Relaxed structures from a DFT study of interstitial C at the 90° Shockley partial in Si (Fd-3m)

They can include metastable forms and reference structures, such as a clean host or a free molecule. Learned potentials proposed many of the starting structures, and made any amorphous part.

The defect in the dipole's cell (CSi576), relaxed in r2SCAN:
577
Lattice="18.8433 -18.9121 -0.0004 21.0148 18.9121 -0.0003 0 0 15.3992" pbc="T T T"
Si 16.464 -12.978 0.031
Si 23.085 -12.986 0.046
Si 18.678 -12.193 0.033
Si 25.258 -12.151 0.045
Si 11.938 -9.833 0.021
Si 18.646 -9.833 -0.002
Si 25.233 -9.814 0.002
Si 7.475 -6.648 0.043
Si 9.706 -5.782 0.042
Si 30.765 3.416 0.023
Si 30.74 5.822 0.02
Si 32.965 6.685 0.029
Si 26.256 9.063 -0.001
Si 28.495 9.866 0.022
Si 15.179 12.153 0.008
Si 21.754 12.215 0.027
Si 17.35 12.994 0.02
Si 23.968 13.005 0.039
Si 21.005 -16.147 0.087
Si 16.563 -15.337 0.062
Si 9.696 -3.367 0.065
Si 31.814 -2.868 0.062
Si 5.067 -2.744 0.098
Si 37.998 -0.386 0.113
Si 35.77 0.423 0.122
Si 35.369 2.772 0.06
Si 8.644 2.898 0.131
Si 4.339 3.572 0.097
Si 17.263 15.345 0.052
Si 23.871 15.364 0.076
Si 19.434 16.162 0.064
Si 31.463 -0.529 0.233
Si 4.734 -0.389 0.248
Si 2.477 0.407 0.168
Si 9.086 0.619 0.531
C 29.708 -0.203 0.705
Si 11.356 0.628 1.428
Si 15.749 -0.395 1.7
Si 24.734 0.398 1.737
Si 13.152 -3.471 1.827
Si 19.914 -3.538 1.846
Si 15.453 -2.74 1.828
Si 22.154 -2.732 1.846
Si 22.452 -0.385 1.781
Si 18.012 0.395 1.768
Si 18.288 2.744 1.826
Si 24.986 2.749 1.84
Si 11.774 2.909 1.79
Si 27.283 3.48 1.836
Si 13.989 3.594 1.812
Si 20.525 3.551 1.84
Si 15.3 -9.83 1.923
Si 21.95 -9.842 1.927
Si 28.522 -9.795 1.881
Si 10.816 -9.019 1.948
Si 17.531 -9.049 1.918
Si 24.146 -9.036 1.925
Si 30.734 -6.771 1.881
Si 17.566 -6.686 1.882
Si 24.171 -6.691 1.896
Si 32.928 -5.998 1.932
Si 13.087 -5.85 1.879
Si 19.8 -5.896 1.881
Si 26.378 -5.92 1.888
Si 26.45 -3.579 1.89
Si 14.053 5.932 1.852
Si 20.632 5.91 1.873
Si 27.344 5.864 1.883
Si 29.6 6.639 1.934
Si 16.259 6.702 1.871
Si 22.865 6.704 1.883
Si 9.686 6.8 1.871
Si 16.282 9.045 1.904
Si 29.61 9.042 1.945
Si 22.898 9.067 1.916
Si 11.903 9.82 1.877
Si 18.478 9.853 1.913
Si 25.129 9.853 1.926
Si 18.442 12.207 1.946
Si 17.691 -16.139 1.998
Si 19.889 -15.347 2.005
Si 13.101 -13.003 1.958
Si 19.786 -12.991 1.965
Si 15.326 -12.199 1.952
Si 21.984 -12.197 1.965
Si 10.829 -6.615 1.955
Si 6.318 -5.882 1.973
Si 32.888 -3.674 1.963
Si 6.245 -3.51 2.011
Si 28.678 -2.945 1.98
Si 35.014 -2.772 1.98
Si 8.466 -2.646 2.026
Si 34.747 -0.412 2.046
Si 31.978 2.667 1.97
Si 5.436 2.77 2.033
Si 34.19 3.539 1.981
Si 7.566 3.661 2.043
Si 7.508 5.993 1.976
Si 25.106 12.224 1.959
Si 20.639 13.006 1.956
Si 20.537 15.362 1.992
Si 22.732 16.156 2.007
Si 1.407 -0.396 2.088
Si 32.525 0.337 2.109
Si 39.013 0.412 2.067
Si 5.802 0.423 2.199
Si 29.32 -0.713 2.409
Si 8.083 -0.31 2.39
Si 12.376 -0.303 3.422
Si 14.671 0.405 3.6
Si 12.027 -2.644 3.743
Si 19.089 -0.4 3.697
Si 25.629 -0.396 3.736
Si 21.346 0.408 3.705
Si 14.999 2.748 3.728
Si 10.774 3.758 3.741
Si 18.636 -9.844 3.849
Si 20.851 -9.052 3.846
Si 27.418 -9.064 3.814
Si 14.168 -9.047 3.843
Si 14.199 -6.666 3.808
Si 20.881 -6.694 3.813
Si 27.42 -6.748 3.811
Si 29.65 -6.123 3.841
Si 16.454 -5.901 3.801
Si 23.093 -5.892 3.814
Si 16.556 -3.538 3.759
Si 23.188 -3.537 3.788
Si 18.819 -2.751 3.764
Si 25.404 -2.748 3.794
Si 31.294 -0.683 3.84
Si 27.842 0.391 3.776
Si 28.362 2.703 3.797
Si 21.611 2.76 3.762
Si 17.221 3.538 3.753
Si 23.871 3.549 3.766
Si 17.325 5.894 3.79
Si 23.972 5.913 3.803
Si 10.78 6.062 3.783
Si 12.999 6.739 3.78
Si 19.539 6.699 3.801
Si 26.226 6.682 3.811
Si 13.002 9.059 3.801
Si 19.571 9.058 3.834
Si 26.255 9.063 3.846
Si 15.198 9.834 3.833
Si 21.785 9.854 3.844
Si 21.003 -16.152 3.938
Si 16.548 -15.35 3.916
Si 16.452 -12.99 3.883
Si 23.08 -12.995 3.896
Si 18.668 -12.203 3.884
Si 25.253 -12.165 3.896
Si 11.928 -9.848 3.87
Si 25.222 -9.834 3.853
Si 7.476 -6.651 3.893
Si 9.707 -5.784 3.891
Si 29.687 -3.837 3.863
Si 9.697 -3.368 3.914
Si 31.816 -2.955 3.898
Si 5.067 -2.745 3.948
Si 35.351 2.753 3.917
Si 30.714 3.38 3.865
Si 4.336 3.566 3.947
Si 30.711 5.798 3.863
Si 32.944 6.664 3.877
Si 28.494 9.862 3.872
Si 15.167 12.168 3.867
Si 21.754 12.214 3.876
Si 17.342 12.998 3.875
Si 23.968 13.003 3.887
Si 17.246 15.349 3.912
Si 23.871 15.362 3.926
Si 19.42 16.161 3.923
Si 37.935 -0.395 3.996
Si 2.477 0.404 4.022
Si 35.67 0.394 4.025
Si 8.647 2.897 3.981
Si 4.735 -0.391 4.099
Si 9.093 0.619 4.381
Si 11.363 0.628 5.279
Si 28.822 -0.578 5.618
Si 15.747 -0.395 5.55
Si 18.009 0.394 5.618
Si 11.777 2.909 5.64
Si 28.52 -9.81 5.735
Si 17.553 -6.697 5.733
Si 24.156 -6.702 5.742
Si 13.086 -5.852 5.728
Si 19.785 -5.906 5.733
Si 26.362 -5.937 5.73
Si 26.426 -3.598 5.713
Si 13.152 -3.472 5.676
Si 19.89 -3.547 5.701
Si 28.645 -2.906 5.721
Si 15.453 -2.741 5.678
Si 22.12 -2.739 5.706
Si 22.349 -0.384 5.664
Si 24.577 0.424 5.652
Si 18.286 2.743 5.675
Si 24.946 2.764 5.704
Si 27.242 3.521 5.716
Si 13.993 3.593 5.662
Si 20.522 3.55 5.69
Si 14.055 5.932 5.701
Si 20.631 5.91 5.723
Si 27.324 5.891 5.749
Si 16.261 6.7 5.719
Si 22.863 6.704 5.732
Si 9.685 6.789 5.723
Si 11.911 9.771 5.744
Si 17.688 -16.143 5.847
Si 13.071 -13.037 5.806
Si 19.782 -12.995 5.815
Si 15.302 -12.222 5.801
Si 21.98 -12.202 5.815
Si 15.286 -9.848 5.772
Si 21.943 -9.849 5.776
Si 17.519 -9.062 5.768
Si 10.813 -9.023 5.797
Si 24.139 -9.045 5.773
Si 30.749 -6.836 5.759
Si 10.828 -6.618 5.804
Si 32.912 -5.988 5.8
Si 6.319 -5.882 5.822
Si 34.985 -2.759 5.838
Si 31.899 2.635 5.808
Si 34.142 3.494 5.825
Si 7.506 5.986 5.826
Si 29.592 6.63 5.788
Si 16.282 9.044 5.752
Si 29.609 9.037 5.796
Si 22.897 9.067 5.765
Si 18.478 9.852 5.763
Si 25.128 9.854 5.774
Si 18.441 12.206 5.796
Si 25.106 12.224 5.807
Si 20.638 13.002 5.806
Si 20.534 15.358 5.841
Si 19.886 -15.351 5.854
Si 32.863 -3.654 5.851
Si 6.247 -3.51 5.86
Si 8.469 -2.647 5.875
Si 1.403 -0.4 5.936
Si 34.471 -0.433 5.899
Si 32.062 0.246 5.93
Si 39.005 0.408 5.914
Si 5.436 2.767 5.882
Si 7.566 3.656 5.894
Si 22.731 16.153 5.856
Si 5.806 0.421 6.048
Si 8.087 -0.31 6.238
Si 12.382 -0.303 7.275
Si 27.854 0.349 7.493
Si 14.678 0.405 7.455
Si 29.644 -3.778 7.647
Si 16.549 -3.541 7.613
Si 23.186 -3.542 7.632
Si 18.807 -2.753 7.622
Si 25.404 -2.752 7.626
Si 12.031 -2.644 7.594
Si 19.058 -0.4 7.566
Si 25.618 -0.398 7.563
Si 21.297 0.416 7.591
Si 15 2.749 7.581
Si 28.349 2.677 7.632
Si 21.595 2.765 7.621
Si 17.224 3.536 7.606
Si 23.853 3.563 7.632
Si 10.774 3.754 7.592
Si 17.326 5.893 7.641
Si 10.781 6.058 7.636
Si 13.003 6.724 7.639
Si 16.445 -12.996 7.73
Si 23.081 -12.995 7.746
Si 18.662 -12.208 7.732
Si 25.253 -12.164 7.745
Si 11.925 -9.852 7.72
Si 18.632 -9.847 7.698
Si 25.222 -9.832 7.702
Si 14.165 -9.051 7.693
Si 20.847 -9.055 7.696
Si 27.419 -9.062 7.662
Si 14.196 -6.669 7.658
Si 20.876 -6.697 7.663
Si 27.418 -6.744 7.654
Si 7.477 -6.65 7.742
Si 29.638 -6.079 7.655
Si 16.45 -5.904 7.652
Si 23.089 -5.896 7.662
Si 9.708 -5.783 7.741
Si 30.701 3.368 7.727
Si 30.706 5.79 7.722
Si 23.963 5.924 7.66
Si 19.54 6.697 7.653
Si 26.214 6.702 7.672
Si 32.939 6.659 7.728
Si 13.009 9.039 7.667
Si 19.572 9.056 7.684
Si 26.25 9.077 7.701
Si 15.201 9.828 7.682
Si 21.786 9.851 7.695
Si 28.494 9.864 7.721
Si 15.17 12.163 7.716
Si 21.754 12.212 7.726
Si 17.339 13.003 7.722
Si 23.969 13.002 7.737
Si 21.004 -16.152 7.785
Si 16.537 -15.356 7.759
Si 9.7 -3.367 7.764
Si 31.764 -2.891 7.782
Si 5.068 -2.747 7.796
Si 37.885 -0.398 7.81
Si 35.59 0.382 7.815
Si 35.334 2.749 7.755
Si 8.648 2.895 7.831
Si 4.338 3.566 7.796
Si 17.241 15.357 7.759
Si 23.872 15.361 7.773
Si 19.416 16.163 7.767
Si 4.739 -0.392 7.946
Si 2.482 0.404 7.863
Si 31.234 -0.615 8.056
Si 9.095 0.618 8.23
Si 11.363 0.627 9.128
Si 29.039 -0.629 9.183
Si 15.748 -0.396 9.414
Si 26.427 -3.595 9.55
Si 13.152 -3.471 9.529
Si 28.641 -2.911 9.541
Si 15.453 -2.741 9.534
Si 22.366 -0.384 9.515
Si 18.009 0.394 9.493
Si 24.601 0.421 9.499
Si 18.285 2.743 9.533
Si 11.777 2.909 9.492
Si 13.993 3.591 9.517
Si 15.293 -9.838 9.622
Si 21.945 -9.847 9.625
Si 28.521 -9.803 9.583
Si 17.525 -9.055 9.618
Si 10.814 -9.021 9.647
Si 24.141 -9.042 9.622
Si 30.739 -6.796 9.587
Si 17.558 -6.692 9.583
Si 24.161 -6.699 9.59
Si 32.917 -5.985 9.642
Si 13.087 -5.852 9.579
Si 19.79 -5.902 9.584
Si 26.366 -5.932 9.574
Si 19.897 -3.544 9.551
Si 22.13 -2.737 9.555
Si 24.953 2.764 9.552
Si 27.248 3.52 9.554
Si 20.52 3.551 9.553
Si 14.055 5.929 9.562
Si 20.63 5.91 9.579
Si 27.326 5.892 9.591
Si 29.592 6.637 9.639
Si 16.261 6.699 9.57
Si 22.862 6.705 9.592
Si 9.687 6.794 9.572
Si 16.283 9.043 9.603
Si 29.609 9.041 9.646
Si 22.897 9.068 9.619
Si 11.906 9.801 9.584
Si 18.478 9.853 9.611
Si 25.126 9.86 9.63
Si 18.441 12.208 9.641
Si 17.686 -16.142 9.688
Si 19.885 -15.35 9.699
Si 13.087 -13.016 9.656
Si 19.782 -12.995 9.662
Si 15.315 -12.208 9.65
Si 21.981 -12.201 9.663
Si 10.829 -6.616 9.654
Si 6.32 -5.882 9.672
Si 32.861 -3.653 9.689
Si 6.248 -3.51 9.709
Si 34.988 -2.76 9.692
Si 8.469 -2.646 9.724
Si 38.991 0.407 9.727
Si 31.947 2.665 9.672
Si 5.437 2.769 9.731
Si 34.172 3.524 9.674
Si 7.567 3.659 9.742
Si 7.508 5.99 9.676
Si 25.106 12.228 9.659
Si 20.638 13.005 9.653
Si 20.535 15.361 9.686
Si 22.732 16.155 9.701
Si 1.394 -0.399 9.765
Si 34.597 -0.414 9.802
Si 32.307 0.313 9.904
Si 5.809 0.423 9.894
Si 8.088 -0.31 10.087
Si 12.374 -0.304 11.127
Si 28.037 0.338 11.127
Si 14.667 0.404 11.309
Si 12.027 -2.645 11.445
Si 19.096 -0.399 11.431
Si 25.756 -0.388 11.351
Si 14.998 2.746 11.434
Si 28.396 2.678 11.444
Si 10.773 3.758 11.442
Si 18.641 -9.838 11.547
Si 27.423 -9.05 11.51
Si 14.172 -9.042 11.543
Si 20.856 -9.046 11.546
Si 14.202 -6.662 11.509
Si 20.889 -6.687 11.512
Si 27.428 -6.731 11.5
Si 29.646 -6.053 11.502
Si 16.457 -5.899 11.504
Si 23.103 -5.884 11.51
Si 29.659 -3.749 11.485
Si 16.56 -3.536 11.466
Si 23.209 -3.527 11.479
Si 18.824 -2.749 11.477
Si 25.43 -2.734 11.465
Si 21.356 0.408 11.465
Si 21.611 2.761 11.477
Si 17.22 3.538 11.458
Si 23.871 3.55 11.489
Si 17.325 5.893 11.492
Si 23.971 5.915 11.515
Si 10.779 6.064 11.486
Si 12.997 6.745 11.489
Si 19.538 6.701 11.505
Si 26.221 6.696 11.521
Si 12.999 9.067 11.515
Si 19.572 9.059 11.533
Si 15.199 9.832 11.53
Si 21.786 9.855 11.545
Si 21.004 -16.149 11.632
Si 16.557 -15.342 11.609
Si 16.459 -12.982 11.579
Si 23.082 -12.991 11.595
Si 18.674 -12.197 11.581
Si 25.255 -12.159 11.594
Si 11.932 -9.841 11.57
Si 25.227 -9.825 11.551
Si 7.476 -6.649 11.592
Si 9.707 -5.783 11.591
Si 9.697 -3.368 11.615
Si 31.796 -2.898 11.628
Si 5.069 -2.745 11.644
Si 35.362 2.766 11.607
Si 30.73 3.398 11.571
Si 4.337 3.569 11.644
Si 30.72 5.811 11.57
Si 32.952 6.673 11.577
Si 26.252 9.073 11.551
Si 28.494 9.866 11.572
Si 15.171 12.165 11.562
Si 21.755 12.215 11.574
Si 17.344 12.999 11.571
Si 23.969 13.005 11.587
Si 17.251 15.351 11.606
Si 23.873 15.364 11.622
Si 19.425 16.163 11.616
Si 37.96 -0.39 11.669
Si 2.478 0.405 11.698
Si 35.712 0.41 11.684
Si 8.646 2.898 11.681
Si 4.735 -0.39 11.787
Si 31.355 -0.609 11.915
Si 9.088 0.62 12.082
Si 29.126 -0.589 12.911
Si 11.357 0.628 12.979
Si 15.745 -0.396 13.258
Si 18.006 0.396 13.333
Si 11.774 2.909 13.341
Si 28.521 -9.792 13.435
Si 17.57 -6.683 13.433
Si 24.176 -6.684 13.439
Si 19.805 -5.894 13.434
Si 26.383 -5.91 13.421
Si 13.088 -5.849 13.428
Si 26.46 -3.57 13.391
Si 13.152 -3.47 13.378
Si 19.923 -3.534 13.404
Si 28.67 -2.853 13.378
Si 15.453 -2.74 13.381
Si 22.167 -2.73 13.411
Si 22.493 -0.385 13.372
Si 24.799 0.392 13.366
Si 18.287 2.745 13.381
Si 24.996 2.75 13.402
Si 27.284 3.503 13.385
Si 13.989 3.595 13.364
Si 20.522 3.553 13.399
Si 14.052 5.934 13.405
Si 20.631 5.912 13.427
Si 27.345 5.881 13.433
Si 16.259 6.7 13.418
Si 22.863 6.706 13.439
Si 9.686 6.803 13.423
Si 16.284 9.042 13.449
Si 11.899 9.829 13.44
Si 17.698 -16.135 13.541
Si 13.103 -12.997 13.505
Si 19.79 -12.987 13.513
Si 15.329 -12.196 13.5
Si 21.988 -12.193 13.514
Si 15.302 -9.827 13.472
Si 21.953 -9.838 13.475
Si 10.818 -9.016 13.497
Si 17.534 -9.046 13.468
Si 24.15 -9.03 13.472
Si 30.73 -6.759 13.451
Si 10.829 -6.613 13.504
Si 32.923 -5.989 13.494
Si 6.318 -5.88 13.522
Si 32.877 -3.661 13.539
Si 35.005 -2.764 13.537
Si 31.979 2.69 13.51
Si 34.197 3.546 13.523
Si 7.507 5.995 13.526
Si 29.604 6.644 13.49
Si 29.613 9.045 13.496
Si 22.898 9.069 13.468
Si 18.479 9.852 13.461
Si 25.128 9.857 13.48
Si 18.446 12.205 13.49
Si 25.105 12.227 13.51
Si 20.642 13.004 13.503
Si 20.543 15.36 13.535
Si 19.894 -15.343 13.551
Si 6.245 -3.508 13.56
Si 8.466 -2.645 13.574
Si 1.426 -0.394 13.62
Si 34.694 -0.406 13.629
Si 39.044 0.419 13.585
Si 5.434 2.771 13.581
Si 7.564 3.662 13.592
Si 22.737 16.156 13.552
Si 5.797 0.423 13.744
Si 32.449 0.356 13.699
Si 8.079 -0.309 13.937
Si 12.373 -0.303 14.975
Si 28.375 0.355 14.978
Si 14.666 0.406 15.153
Si 16.56 -3.535 15.311
Si 23.249 -3.517 15.336
Si 18.824 -2.748 15.318
Si 25.489 -2.729 15.333
Si 12.026 -2.644 15.294
Si 19.099 -0.398 15.255
Si 25.98 -0.406 15.264
Si 21.362 0.408 15.269
Si 14.997 2.749 15.279
Si 28.446 2.711 15.293
Si 21.618 2.761 15.316
Si 17.219 3.54 15.306
Si 23.88 3.549 15.323
Si 10.771 3.758 15.291
Si 17.324 5.896 15.341
Si 10.778 6.063 15.333
Si 12.997 6.741 15.333
Si 14.177 -9.037 15.393
Si 20.862 -9.04 15.396
Si 27.429 -9.03 15.362
Si 14.204 -6.659 15.358
Si 20.901 -6.681 15.363
Si 27.436 -6.704 15.355
Si 29.641 -5.974 15.365
Si 16.459 -5.896 15.351
Si 23.119 -5.876 15.363
Si 29.649 -3.644 15.371
Si 23.974 5.913 15.356
Si 19.538 6.701 15.353
Si 26.228 6.681 15.365
Si 13.001 9.062 15.355
Si 19.571 9.059 15.384
Si 15.203 9.824 15.377
Si 21.785 9.855 15.395
